Relaxed surfaces of Bi2In2Se5 (P-3m1)

Miller indices refer to the conventional cell with roughly a = 4.2 Å, c = 16.9 Å. A slab's termination, or an adsorbate's site, needn't be the most stable one. Unless it was free, the lattice is the bulk crystal's, which may come from another functional.

A (0001) slab (Bi2In2Se5), relaxed in r2SCAN+rVV10:
9
Lattice="4.1567 0 0 -2.0784 3.5998 0 0 0 28.0344" pbc="T T F"
Se 2.078 1.2 7.235
Bi 0 0 8.756
Se 0 2.4 10.74
In 2.078 1.2 12.375
Se 0 0 14.017
In 0 2.4 15.659
Se 2.078 1.2 17.294
Bi 0 0 19.279
Se 0 2.4 20.8
